Relaxed structures from a DFT study of an adlayer of CO on Si-terminated ZrSi2(021) (axes c < a < b)

They can include metastable forms and reference structures, such as a clean host or a free molecule. Learned potentials proposed many of the starting structures, and made any amorphous part.

A slab (C10O10Si36Zr18), relaxed in rev-vdW-DF2 with the first 30 atoms held:
74
Lattice="9.9472 0 0 -3.7619 9.2084 0 0 0 25" pbc="T T F"
Si 2.498 0.55 6
Si 4.559 3.619 6
Si 6.621 6.689 6
Si 7.399 1.712 6.352
Si -0.487 4.781 6.352
Si 1.575 7.851 6.352
Zr 9.669 0.187 7.045
Zr 1.783 3.256 7.045
Zr 3.845 6.326 7.045
Zr 4.782 1.242 7.301
Zr 6.844 4.311 7.301
Zr -1.041 7.381 7.301
Si -0.833 2.787 7.994
Si 1.229 5.856 7.994
Si 3.291 8.926 7.994
Si 2.007 0.879 8.345
Si 4.068 3.949 8.345
Si 6.13 7.018 8.345
Si 5.917 2.707 9.291
Si -1.969 5.777 9.291
Si 0.093 8.846 9.291
Si 8.756 0.8 9.642
Si 0.871 3.869 9.642
Si 2.932 6.939 9.642
Zr 3.141 2.345 10.335
Zr 5.202 5.414 10.335
Zr -2.683 8.484 10.335
Zr 6.14 0.33 10.591
Zr 8.202 3.4 10.591
Zr 0.316 6.469 10.591
Si 2.566 4.958 11.236
Si 0.522 1.893 11.257
Si 4.63 8.01 11.256
Si 5.422 3.04 11.654
Si -2.416 6.074 11.656
Si -0.351 9.149 11.657
Si -0.558 4.832 12.518
Si 1.501 7.899 12.517
Si 7.266 1.802 12.581
Si 2.261 3.015 12.949
Si 4.252 5.977 12.948
Si -3.681 9.154 12.923
Zr 4.571 1.422 13.714
Zr 6.6 4.441 13.715
Zr -1.275 7.539 13.772
Zr -0.427 2.541 13.888
Zr 1.643 5.582 13.936
Zr 3.671 8.645 13.889
Si 1.905 0.983 14.31
Si 5.997 7.074 14.307
Si 3.915 4.053 14.453
Si 6.998 1.983 14.902
Si -0.861 5.051 15.026
Si 1.183 8.1 15.026
C 4.699 1.671 15.94
C 6.423 4.243 15.941
C -1.646 7.78 15.929
C 1.837 1.467 16.067
C -0.752 2.354 16.093
C 2.145 5.272 16.106
C 5.516 6.971 16.064
C 3.705 9.013 16.093
C -0.752 5.149 16.886
C 1.108 7.979 16.885
O 4.708 1.774 17.097
O 6.334 4.201 17.099
O -1.822 7.894 17.075
O 1.874 1.72 17.194
O -0.862 2.276 17.248
O 2.375 5.138 17.235
O 5.304 6.847 17.193
O 3.726 9.143 17.249
O -0.592 5.135 18.02
O 1.155 7.854 18.023

A slab (C10O10Si36Zr18), relaxed in rev-vdW-DF2 with the first 30 atoms held:
74
Lattice="9.9472 0 0 -3.7619 9.2084 0 0 0 25" pbc="T T F"
Si 2.498 0.55 6
Si 4.559 3.619 6
Si 6.621 6.689 6
Si 7.399 1.712 6.352
Si -0.487 4.781 6.352
Si 1.575 7.851 6.352
Zr 9.669 0.187 7.045
Zr 1.783 3.256 7.045
Zr 3.845 6.326 7.045
Zr 4.782 1.242 7.301
Zr 6.844 4.311 7.301
Zr -1.041 7.381 7.301
Si -0.833 2.787 7.994
Si 1.229 5.856 7.994
Si 3.291 8.926 7.994
Si 2.007 0.879 8.345
Si 4.068 3.949 8.345
Si 6.13 7.018 8.345
Si 5.917 2.707 9.291
Si -1.969 5.777 9.291
Si 0.093 8.846 9.291
Si 8.756 0.8 9.642
Si 0.871 3.869 9.642
Si 2.932 6.939 9.642
Zr 3.141 2.345 10.335
Zr 5.202 5.414 10.335
Zr -2.683 8.484 10.335
Zr 6.14 0.33 10.591
Zr 8.202 3.4 10.591
Zr 0.316 6.469 10.591
Si 2.57 4.959 11.245
Si 4.628 8.023 11.245
Si 0.515 1.881 11.269
Si 5.453 3.027 11.682
Si -2.44 6.085 11.682
Si -0.343 9.139 11.674
Si 7.321 1.755 12.538
Si -0.556 4.836 12.538
Si 1.522 7.887 12.522
Si 2.248 3.032 12.939
Si 4.298 6.022 12.926
Si -3.657 9.05 12.939
Zr 4.587 1.449 13.774
Zr 6.601 4.475 13.765
Zr -1.306 7.483 13.774
Zr -0.435 2.519 13.924
Zr 1.645 5.598 13.967
Zr 3.687 8.638 13.967
Si 1.895 0.954 14.301
Si 3.906 4.087 14.406
Si 5.941 7.117 14.407
Si 7.038 1.957 15.057
Si -0.85 5.022 15.057
Si 1.146 8.139 15.05
C 4.345 2.122 15.892
C 6.175 4.76 15.94
C -2.019 7.451 15.893
C 1.888 0.958 16.121
C -0.362 2.468 16.133
C 2.181 5.358 16.134
C 4.111 8.233 16.134
C 6.946 1.751 16.912
C -0.694 5.182 16.913
C 1.028 8.217 16.895
O 4.245 2.37 17.03
O -2.287 7.449 17.03
O 5.983 4.889 17.077
O 1.915 0.94 17.275
O -0.318 2.437 17.295
O 2.445 5.263 17.257
O 4.298 8.024 17.258
O 6.925 1.525 18.035
O -0.492 5.284 18.035
O 0.974 8.252 18.043

A slab (C10O10Si36Zr18), relaxed in rev-vdW-DF2 with the first 30 atoms held:
74
Lattice="9.9472 0 0 -3.7619 9.2084 0 0 0 25" pbc="T T F"
Si 2.498 0.55 6
Si 4.559 3.619 6
Si 6.621 6.689 6
Si 7.399 1.712 6.352
Si -0.487 4.781 6.352
Si 1.575 7.851 6.352
Zr 9.669 0.187 7.045
Zr 1.783 3.256 7.045
Zr 3.845 6.326 7.045
Zr 4.782 1.242 7.301
Zr 6.844 4.311 7.301
Zr -1.041 7.381 7.301
Si -0.833 2.787 7.994
Si 1.229 5.856 7.994
Si 3.291 8.926 7.994
Si 2.007 0.879 8.345
Si 4.068 3.949 8.345
Si 6.13 7.018 8.345
Si 5.917 2.707 9.291
Si -1.969 5.777 9.291
Si 0.093 8.846 9.291
Si 8.756 0.8 9.642
Si 0.871 3.869 9.642
Si 2.932 6.939 9.642
Zr 3.141 2.345 10.335
Zr 5.202 5.414 10.335
Zr -2.683 8.484 10.335
Zr 6.14 0.33 10.591
Zr 8.202 3.4 10.591
Zr 0.316 6.469 10.591
Si 2.57 4.959 11.245
Si 4.628 8.023 11.245
Si 0.515 1.881 11.269
Si 5.453 3.027 11.682
Si -2.44 6.085 11.682
Si -0.344 9.14 11.673
Si 7.321 1.756 12.537
Si -0.557 4.836 12.539
Si 1.521 7.887 12.522
Si 2.247 3.032 12.939
Si 4.3 6.024 12.925
Si -3.656 9.049 12.939
Zr 4.585 1.449 13.774
Zr 6.602 4.475 13.765
Zr -1.305 7.483 13.775
Zr -0.436 2.518 13.924
Zr 1.646 5.598 13.966
Zr 3.687 8.639 13.966
Si 1.893 0.954 14.302
Si 3.906 4.088 14.403
Si 5.941 7.118 14.41
Si 1.148 8.14 15.05
Si 7.036 1.958 15.056
Si -0.847 5.023 15.059
C 4.331 2.134 15.888
C 6.18 4.758 15.942
C -2.007 7.444 15.896
C 1.882 0.953 16.123
C -0.378 2.451 16.133
C 2.188 5.365 16.132
C 4.106 8.234 16.134
C 6.925 1.745 16.91
C -0.682 5.168 16.915
C 1.008 8.224 16.892
O 4.224 2.385 17.025
O -2.269 7.436 17.034
O 5.989 4.885 17.078
O 1.904 0.933 17.276
O -0.344 2.409 17.295
O 2.457 5.274 17.255
O 4.29 8.024 17.258
O 6.877 1.509 18.029
O -0.47 5.243 18.037
O 0.923 8.262 18.038

A slab (C12O12Si36Zr18), relaxed in rev-vdW-DF2 with the first 30 atoms held:
78
Lattice="9.9472 0 0 -3.7619 9.2084 0 0 0 25" pbc="T T F"
Si 2.498 0.55 6
Si 4.559 3.619 6
Si 6.621 6.689 6
Si 7.399 1.712 6.352
Si -0.487 4.781 6.352
Si 1.575 7.851 6.352
Zr 9.669 0.187 7.045
Zr 1.783 3.256 7.045
Zr 3.845 6.326 7.045
Zr 4.782 1.242 7.301
Zr 6.844 4.311 7.301
Zr -1.041 7.381 7.301
Si -0.833 2.787 7.994
Si 1.229 5.856 7.994
Si 3.291 8.926 7.994
Si 2.007 0.879 8.345
Si 4.068 3.949 8.345
Si 6.13 7.018 8.345
Si 5.917 2.707 9.291
Si -1.969 5.777 9.291
Si 0.093 8.846 9.291
Si 8.756 0.8 9.642
Si 0.871 3.869 9.642
Si 2.932 6.939 9.642
Zr 3.141 2.345 10.335
Zr 5.202 5.414 10.335
Zr -2.683 8.484 10.335
Zr 6.14 0.33 10.591
Zr 8.202 3.4 10.591
Zr 0.316 6.469 10.591
Si 0.515 1.887 11.242
Si 2.582 4.948 11.236
Si 4.636 8.016 11.273
Si 5.444 3.02 11.616
Si -2.449 6.088 11.626
Si -0.376 9.159 11.629
Si 7.251 1.803 12.605
Si -0.623 4.881 12.57
Si 1.463 7.945 12.585
Si 2.181 2.991 12.933
Si -3.648 9.161 12.865
Si 4.264 6.07 12.951
Zr 6.61 4.436 13.646
Zr 4.571 1.389 13.657
Zr -1.313 7.554 13.694
Zr 1.625 5.577 13.826
Zr -0.424 2.531 13.851
Zr 3.799 8.673 14.005
Si 1.907 0.98 14.317
Si 3.953 4.016 14.318
Si 6.029 7.033 14.357
Si -0.917 5.093 14.901
Si 1.101 8.114 14.913
Si 6.995 2.005 14.959
C 8.787 0.114 15.742
C 4.693 1.313 15.891
C 6.69 4.206 15.881
C -1.428 7.656 15.921
C 1.366 5.585 16.05
C 2.906 8.14 16.047
C 1.845 1.405 16.091
C -0.454 2.993 16.051
C 3.711 4.108 16.119
C 5.586 6.728 16.113
O 9.276 0.242 16.788
O 6.673 4.187 17.047
O 4.67 1.294 17.054
O -1.509 7.735 17.073
O 1.868 1.576 17.231
O -0.443 3.116 17.206
O 1.262 5.613 17.204
O 5.377 6.621 17.24
O 2.878 7.991 17.215
O 3.656 4.118 17.273
C 7.208 1.605 18.511
C -1.278 5.328 19.307
O 7.183 1.631 19.643
O -1.036 4.744 20.247

A slab (C12O12Si36Zr18), relaxed in rev-vdW-DF2 with the first 30 atoms held:
78
Lattice="9.9472 0 0 -3.7619 9.2084 0 0 0 25" pbc="T T F"
Si 2.498 0.55 6
Si 4.559 3.619 6
Si 6.621 6.689 6
Si 7.399 1.712 6.352
Si -0.487 4.781 6.352
Si 1.575 7.851 6.352
Zr 9.669 0.187 7.045
Zr 1.783 3.256 7.045
Zr 3.845 6.326 7.045
Zr 4.782 1.242 7.301
Zr 6.844 4.311 7.301
Zr -1.041 7.381 7.301
Si -0.833 2.787 7.994
Si 1.229 5.856 7.994
Si 3.291 8.926 7.994
Si 2.007 0.879 8.345
Si 4.068 3.949 8.345
Si 6.13 7.018 8.345
Si 5.917 2.707 9.291
Si -1.969 5.777 9.291
Si 0.093 8.846 9.291
Si 8.756 0.8 9.642
Si 0.871 3.869 9.642
Si 2.932 6.939 9.642
Zr 3.141 2.345 10.335
Zr 5.202 5.414 10.335
Zr -2.683 8.484 10.335
Zr 6.14 0.33 10.591
Zr 8.202 3.4 10.591
Zr 0.316 6.469 10.591
Si 0.515 1.878 11.235
Si 2.569 4.949 11.236
Si 4.644 8.023 11.275
Si 5.461 3.022 11.629
Si -2.43 6.095 11.638
Si -0.37 9.152 11.619
Si -0.591 4.842 12.495
Si 7.28 1.776 12.597
Si 1.455 7.942 12.601
Si 2.172 2.993 12.915
Si 4.206 6.052 12.858
Si -3.635 9.095 12.951
Zr 4.576 1.383 13.637
Zr 6.558 4.493 13.727
Zr -1.226 7.555 13.68
Zr -0.426 2.547 13.856
Zr 1.585 5.569 13.86
Zr 3.74 8.543 14.015
Si 1.917 0.964 14.29
Si 3.917 3.992 14.292
Si 6.092 7.104 14.374
Si 6.975 2.046 14.928
Si 1.197 8.118 14.946
Si -0.945 5.043 14.977
C 3.721 7.18 15.76
C 4.729 1.311 15.868
C 6.14 4.476 15.896
C -0.82 7.822 15.873
C 3.384 3.832 16.034
C 7.637 0.351 16.064
C 1.762 1.166 16.092
C -0.506 2.603 16.069
C 1.356 5.625 16.061
C 6.344 7.608 16.121
C -1.317 5.206 16.842
O 3.809 6.662 16.793
O 4.728 1.342 17.032
O 5.917 4.474 17.038
O -0.796 7.941 17.042
O 7.761 0.422 17.232
O 1.754 1.212 17.245
O -0.556 2.636 17.23
O 3.178 3.711 17.162
O 1.26 5.62 17.221
O 6.399 7.833 17.251
O -1.594 5.374 17.933
C 1.761 8.187 18.685
O 1.676 8.269 19.812

A slab (C12O12Si36Zr18), relaxed in rev-vdW-DF2 with the first 30 atoms held:
78
Lattice="9.9472 0 0 -3.7619 9.2084 0 0 0 25" pbc="T T F"
Si 2.498 0.55 6
Si 4.559 3.619 6
Si 6.621 6.689 6
Si 7.399 1.712 6.352
Si -0.487 4.781 6.352
Si 1.575 7.851 6.352
Zr 9.669 0.187 7.045
Zr 1.783 3.256 7.045
Zr 3.845 6.326 7.045
Zr 4.782 1.242 7.301
Zr 6.844 4.311 7.301
Zr -1.041 7.381 7.301
Si -0.833 2.787 7.994
Si 1.229 5.856 7.994
Si 3.291 8.926 7.994
Si 2.007 0.879 8.345
Si 4.068 3.949 8.345
Si 6.13 7.018 8.345
Si 5.917 2.707 9.291
Si -1.969 5.777 9.291
Si 0.093 8.846 9.291
Si 8.756 0.8 9.642
Si 0.871 3.869 9.642
Si 2.932 6.939 9.642
Zr 3.141 2.345 10.335
Zr 5.202 5.414 10.335
Zr -2.683 8.484 10.335
Zr 6.14 0.33 10.591
Zr 8.202 3.4 10.591
Zr 0.316 6.469 10.591
Si 0.515 1.878 11.235
Si 2.569 4.949 11.236
Si 4.644 8.024 11.276
Si 5.461 3.023 11.629
Si -2.43 6.095 11.638
Si -0.37 9.152 11.619
Si -0.591 4.842 12.495
Si 7.279 1.776 12.597
Si 1.456 7.942 12.6
Si 2.172 2.993 12.915
Si 4.205 6.053 12.858
Si -3.636 9.095 12.951
Zr 4.575 1.383 13.636
Zr 6.557 4.495 13.727
Zr -1.227 7.556 13.68
Zr -0.427 2.547 13.856
Zr 1.585 5.57 13.861
Zr 3.739 8.544 14.017
Si 1.916 0.965 14.29
Si 3.917 3.993 14.292
Si 6.091 7.105 14.376
Si 6.974 2.048 14.929
Si 1.195 8.119 14.944
Si -0.945 5.043 14.978
C 3.72 7.183 15.765
C 4.727 1.311 15.867
C 6.14 4.484 15.896
C -0.822 7.823 15.873
C 3.385 3.835 16.034
C 7.63 0.353 16.066
C 1.764 1.17 16.091
C -0.509 2.599 16.069
C 1.357 5.63 16.063
C 6.343 7.615 16.121
C -1.315 5.205 16.842
O 3.807 6.668 16.799
O 4.726 1.341 17.031
O 5.917 4.486 17.039
O -0.795 7.942 17.042
O 7.75 0.424 17.234
O 1.757 1.217 17.244
O -0.56 2.631 17.23
O 3.18 3.715 17.163
O 1.262 5.627 17.222
O 6.397 7.843 17.251
O -1.589 5.371 17.934
C 1.725 8.205 18.732
O 1.538 8.34 19.842

A slab (C12O12Si36Zr18), relaxed in rev-vdW-DF2 with the first 30 atoms held:
78
Lattice="9.9472 0 0 -3.7619 9.2084 0 0 0 25" pbc="T T F"
Si 2.498 0.55 6
Si 4.559 3.619 6
Si 6.621 6.689 6
Si 7.399 1.712 6.352
Si -0.487 4.781 6.352
Si 1.575 7.851 6.352
Zr 9.669 0.187 7.045
Zr 1.783 3.256 7.045
Zr 3.845 6.326 7.045
Zr 4.782 1.242 7.301
Zr 6.844 4.311 7.301
Zr -1.041 7.381 7.301
Si -0.833 2.787 7.994
Si 1.229 5.856 7.994
Si 3.291 8.926 7.994
Si 2.007 0.879 8.345
Si 4.068 3.949 8.345
Si 6.13 7.018 8.345
Si 5.917 2.707 9.291
Si -1.969 5.777 9.291
Si 0.093 8.846 9.291
Si 8.756 0.8 9.642
Si 0.871 3.869 9.642
Si 2.932 6.939 9.642
Zr 3.141 2.345 10.335
Zr 5.202 5.414 10.335
Zr -2.683 8.484 10.335
Zr 6.14 0.33 10.591
Zr 8.202 3.4 10.591
Zr 0.316 6.469 10.591
Si 0.52 1.878 11.236
Si 2.571 4.949 11.242
Si 4.641 8.024 11.273
Si 5.45 3.023 11.63
Si -2.439 6.103 11.626
Si -0.375 9.165 11.616
Si 7.269 1.78 12.585
Si -0.63 4.87 12.57
Si 1.434 7.953 12.606
Si 2.18 2.989 12.933
Si 4.211 6.051 12.865
Si -3.645 9.104 12.951
Zr -1.245 7.55 13.645
Zr 4.566 1.382 13.657
Zr 6.582 4.498 13.694
Zr -0.425 2.525 13.825
Zr 1.62 5.574 13.851
Zr 3.716 8.55 14.005
Si 1.9 0.96 14.318
Si 3.938 4.003 14.317
Si 6.078 7.107 14.357
Si 6.975 2.052 14.913
Si -0.937 5.06 14.9
Si 1.149 8.114 14.96
C 3.578 7.169 15.742
C 4.683 1.298 15.892
C 6.448 4.57 15.921
C -1.008 7.554 15.881
C 7.628 0.371 16.048
C -0.529 2.758 16.05
C 1.182 5.423 16.05
C 1.727 1.148 16.119
C 3.525 3.9 16.092
C 6.189 7.638 16.111
O 3.643 6.67 16.788
O -0.997 7.574 17.047
O 4.692 1.327 17.054
O 6.347 4.618 17.073
O 7.753 0.453 17.215
O -0.594 2.843 17.204
O 3.378 3.815 17.233
O 1.072 5.365 17.206
O 6.208 7.874 17.239
O 1.699 1.195 17.273
C 1.589 8.057 18.498
C -1.272 5.28 19.331
O 1.547 8.053 19.631
O -0.629 5.239 20.263

A slab (C12O12Si36Zr18), relaxed in rev-vdW-DF2 with the first 30 atoms held:
78
Lattice="9.9472 0 0 -3.7619 9.2084 0 0 0 25" pbc="T T F"
Si 2.498 0.55 6
Si 4.559 3.619 6
Si 6.621 6.689 6
Si 7.399 1.712 6.352
Si -0.487 4.781 6.352
Si 1.575 7.851 6.352
Zr 9.669 0.187 7.045
Zr 1.783 3.256 7.045
Zr 3.845 6.326 7.045
Zr 4.782 1.242 7.301
Zr 6.844 4.311 7.301
Zr -1.041 7.381 7.301
Si -0.833 2.787 7.994
Si 1.229 5.856 7.994
Si 3.291 8.926 7.994
Si 2.007 0.879 8.345
Si 4.068 3.949 8.345
Si 6.13 7.018 8.345
Si 5.917 2.707 9.291
Si -1.969 5.777 9.291
Si 0.093 8.846 9.291
Si 8.756 0.8 9.642
Si 0.871 3.869 9.642
Si 2.932 6.939 9.642
Zr 3.141 2.345 10.335
Zr 5.202 5.414 10.335
Zr -2.683 8.484 10.335
Zr 6.14 0.33 10.591
Zr 8.202 3.4 10.591
Zr 0.316 6.469 10.591
Si 2.577 4.957 11.242
Si 4.635 8.027 11.243
Si 0.516 1.88 11.252
Si 5.47 3 11.644
Si -2.419 6.08 11.628
Si -0.35 9.162 11.64
Si 7.322 1.76 12.522
Si 1.489 7.902 12.508
Si -0.584 4.843 12.568
Si 2.151 3.014 12.907
Si 4.226 6.042 12.917
Si -3.633 9.126 12.94
Zr 6.652 4.45 13.684
Zr -1.247 7.51 13.661
Zr 4.538 1.437 13.779
Zr -0.433 2.494 13.88
Zr 1.637 5.606 13.877
Zr 3.663 8.648 13.906
Si 1.889 0.935 14.327
Si 3.974 4.066 14.321
Si 6.039 7.077 14.253
Si -0.869 5.023 14.884
Si 7.023 1.943 15.034
Si 1.162 8.133 15.005
C -1.241 7.064 15.848
C 4.194 1.865 15.909
C 6.882 4.582 15.889
C 3.994 4.725 16.026
C 1.604 0.693 16.108
C -0.269 2.766 16.094
C 1.366 5.472 16.091
C 5.984 7.316 16.056
C 3.606 8.386 16.105
C 6.983 1.891 16.909
C 0.948 8.43 16.862
O 4.034 2.086 17.045
O -1.284 7 17.021
O 6.898 4.658 17.055
O 4.05 5.057 17.132
O -0.181 2.881 17.245
O 1.263 5.439 17.248
O 6.027 7.369 17.208
O 1.504 0.574 17.254
O 3.574 8.232 17.259
O 7.064 1.773 18.043
O 0.817 8.67 17.97
C -1.154 5.01 19.82
O -0.651 6.006 20.024

A slab (C12O12Si36Zr18), relaxed in rev-vdW-DF2 with the first 30 atoms held:
78
Lattice="9.9472 0 0 -3.7619 9.2084 0 0 0 25" pbc="T T F"
Si 2.498 0.55 6
Si 4.559 3.619 6
Si 6.621 6.689 6
Si 7.399 1.712 6.352
Si -0.487 4.781 6.352
Si 1.575 7.851 6.352
Zr 9.669 0.187 7.045
Zr 1.783 3.256 7.045
Zr 3.845 6.326 7.045
Zr 4.782 1.242 7.301
Zr 6.844 4.311 7.301
Zr -1.041 7.381 7.301
Si -0.833 2.787 7.994
Si 1.229 5.856 7.994
Si 3.291 8.926 7.994
Si 2.007 0.879 8.345
Si 4.068 3.949 8.345
Si 6.13 7.018 8.345
Si 5.917 2.707 9.291
Si -1.969 5.777 9.291
Si 0.093 8.846 9.291
Si 8.756 0.8 9.642
Si 0.871 3.869 9.642
Si 2.932 6.939 9.642
Zr 3.141 2.345 10.335
Zr 5.202 5.414 10.335
Zr -2.683 8.484 10.335
Zr 6.14 0.33 10.591
Zr 8.202 3.4 10.591
Zr 0.316 6.469 10.591
Si 0.516 1.875 11.249
Si 4.627 8.03 11.235
Si 2.567 4.95 11.252
Si 5.466 3.028 11.632
Si -0.382 9.145 11.629
Si -2.434 6.096 11.652
Si -0.583 4.845 12.511
Si 7.278 1.763 12.602
Si 1.437 7.966 12.643
Si 2.186 3.005 12.936
Si 4.277 6.088 12.878
Si -3.688 9.063 12.93
Zr 4.577 1.401 13.639
Zr 6.601 4.495 13.711
Zr -1.312 7.504 13.737
Zr -0.415 2.52 13.862
Zr 1.607 5.596 13.884
Zr 3.734 8.55 14.101
Si 1.902 0.953 14.29
Si 3.949 4.024 14.293
Si 6.005 7.097 14.357
Si 7.005 2.035 14.928
Si -0.868 5.017 15.018
Si 1.087 8.153 14.996
C 4.263 7.227 15.81
C 4.834 1.489 15.868
C 6.334 4.562 15.912
C -1.941 7.561 15.877
C 1.99 1.136 16.099
C -0.466 2.351 16.083
C 3.466 3.96 16.051
C 1.606 5.955 16.093
C 7.436 0.217 16.182
C -0.967 5.051 16.9
O 4.396 6.74 16.869
O 4.858 1.568 17.031
O -2.244 7.593 17.002
O 6.18 4.599 17.059
O 2.051 1.186 17.249
O -0.488 2.273 17.238
O 3.256 3.86 17.182
O 7.414 0.34 17.346
O 1.641 6.04 17.251
O -0.944 5.069 18.039
C 0.496 8.362 18.541
C 6.877 2.645 19.546
O 0.696 8.446 19.653
O 6.137 2.089 20.199

A slab (C12O12Si36Zr18), relaxed in rev-vdW-DF2 with the first 30 atoms held:
78
Lattice="9.9472 0 0 -3.7619 9.2084 0 0 0 25" pbc="T T F"
Si 2.498 0.55 6
Si 4.559 3.619 6
Si 6.621 6.689 6
Si 7.399 1.712 6.352
Si -0.487 4.781 6.352
Si 1.575 7.851 6.352
Zr 9.669 0.187 7.045
Zr 1.783 3.256 7.045
Zr 3.845 6.326 7.045
Zr 4.782 1.242 7.301
Zr 6.844 4.311 7.301
Zr -1.041 7.381 7.301
Si -0.833 2.787 7.994
Si 1.229 5.856 7.994
Si 3.291 8.926 7.994
Si 2.007 0.879 8.345
Si 4.068 3.949 8.345
Si 6.13 7.018 8.345
Si 5.917 2.707 9.291
Si -1.969 5.777 9.291
Si 0.093 8.846 9.291
Si 8.756 0.8 9.642
Si 0.871 3.869 9.642
Si 2.932 6.939 9.642
Zr 3.141 2.345 10.335
Zr 5.202 5.414 10.335
Zr -2.683 8.484 10.335
Zr 6.14 0.33 10.591
Zr 8.202 3.4 10.591
Zr 0.316 6.469 10.591
Si 0.508 1.882 11.243
Si 2.571 4.948 11.242
Si 4.64 8.02 11.252
Si 5.477 3.01 11.644
Si -2.428 6.067 11.641
Si -0.358 9.148 11.628
Si 7.325 1.765 12.522
Si -0.566 4.842 12.508
Si 1.481 7.917 12.568
Si 2.191 3.011 12.917
Si 4.209 6.077 12.907
Si -3.637 9.12 12.94
Zr 4.581 1.367 13.684
Zr -1.238 7.523 13.661
Zr 6.571 4.462 13.779
Zr -0.434 2.547 13.906
Zr 1.614 5.573 13.877
Zr 3.713 8.666 13.88
Si 1.918 0.941 14.254
Si 3.924 3.991 14.321
Si 6.035 7.105 14.327
Si 1.207 8.113 14.884
Si 7.043 1.971 15.034
Si -0.905 5.057 15.004
C -0.825 7.684 15.849
C 4.548 1.1 15.889
C 6.046 4.614 15.91
C 3.323 3.718 16.026
C 1.673 0.897 16.057
C -0.208 2.703 16.104
C 1.636 5.869 16.091
C 6.146 7.456 16.109
C 3.52 8.408 16.092
C 7.083 2.024 16.91
C -1.262 5.141 16.862
O 5.78 4.676 17.045
O -0.782 7.747 17.022
O 4.484 1.056 17.055
O 3.038 3.54 17.132
O 1.639 0.836 17.208
O 1.628 5.975 17.248
O 3.445 8.28 17.244
O -0.073 2.794 17.257
O 6.218 7.591 17.255
O 7.23 1.99 18.043
O -1.535 5.171 17.97
C 1.243 8.516 19.844
O 0.561 7.616 19.94

A slab (C13O13Si36Zr18), relaxed in rev-vdW-DF2 with the first 30 atoms held:
80
Lattice="9.9472 0 0 -3.7619 9.2084 0 0 0 25" pbc="T T F"
Si 2.498 0.55 6
Si 4.559 3.619 6
Si 6.621 6.689 6
Si 7.399 1.712 6.352
Si -0.487 4.781 6.352
Si 1.575 7.851 6.352
Zr 9.669 0.187 7.045
Zr 1.783 3.256 7.045
Zr 3.845 6.326 7.045
Zr 4.782 1.242 7.301
Zr 6.844 4.311 7.301
Zr -1.041 7.381 7.301
Si -0.833 2.787 7.994
Si 1.229 5.856 7.994
Si 3.291 8.926 7.994
Si 2.007 0.879 8.345
Si 4.068 3.949 8.345
Si 6.13 7.018 8.345
Si 5.917 2.707 9.291
Si -1.969 5.777 9.291
Si 0.093 8.846 9.291
Si 8.756 0.8 9.642
Si 0.871 3.869 9.642
Si 2.932 6.939 9.642
Zr 3.141 2.345 10.335
Zr 5.202 5.414 10.335
Zr -2.683 8.484 10.335
Zr 6.14 0.33 10.591
Zr 8.202 3.4 10.591
Zr 0.316 6.469 10.591
Si 0.514 1.89 11.236
Si 2.579 4.951 11.234
Si 4.637 8.014 11.273
Si 5.458 3.019 11.62
Si -2.437 6.083 11.639
Si -0.372 9.15 11.63
Si -0.581 4.854 12.495
Si 7.269 1.79 12.6
Si 1.463 7.94 12.608
Si 2.176 2.995 12.914
Si 4.275 6.066 12.945
Si -3.654 9.165 12.856
Zr 4.574 1.381 13.64
Zr 6.616 4.419 13.68
Zr -1.327 7.574 13.726
Zr -0.43 2.565 13.859
Zr 1.607 5.569 13.854
Zr 3.808 8.655 14.006
Si 1.908 1.003 14.293
Si 3.957 4.001 14.288
Si 6.026 7.021 14.367
Si 7.01 1.963 14.944
Si -0.895 5.111 14.98
Si 1.089 8.113 14.95
C 5.046 9.194 15.761
C 4.715 1.27 15.871
C 6.545 3.956 15.874
C -1.589 7.95 15.884
C 1.874 1.544 16.038
C -0.551 2.759 16.061
C 3.737 4.042 16.093
C 1.553 5.593 16.067
C 5.629 6.591 16.108
C 2.908 8.136 16.053
O 9.305 0.101 16.801
C -1.155 5.398 16.849
O 4.693 1.264 17.036
O 6.458 3.892 17.045
O -1.742 8.145 17.02
O 1.909 1.77 17.169
O -0.575 2.848 17.22
O 3.701 4.019 17.246
O 1.521 5.604 17.228
O 5.436 6.457 17.237
O 2.917 7.992 17.222
O -1.395 5.585 17.945
C 7.216 1.478 18.697
C 0.583 8.052 19.216
O 7.229 1.681 19.812
O 1.057 8.474 20.156
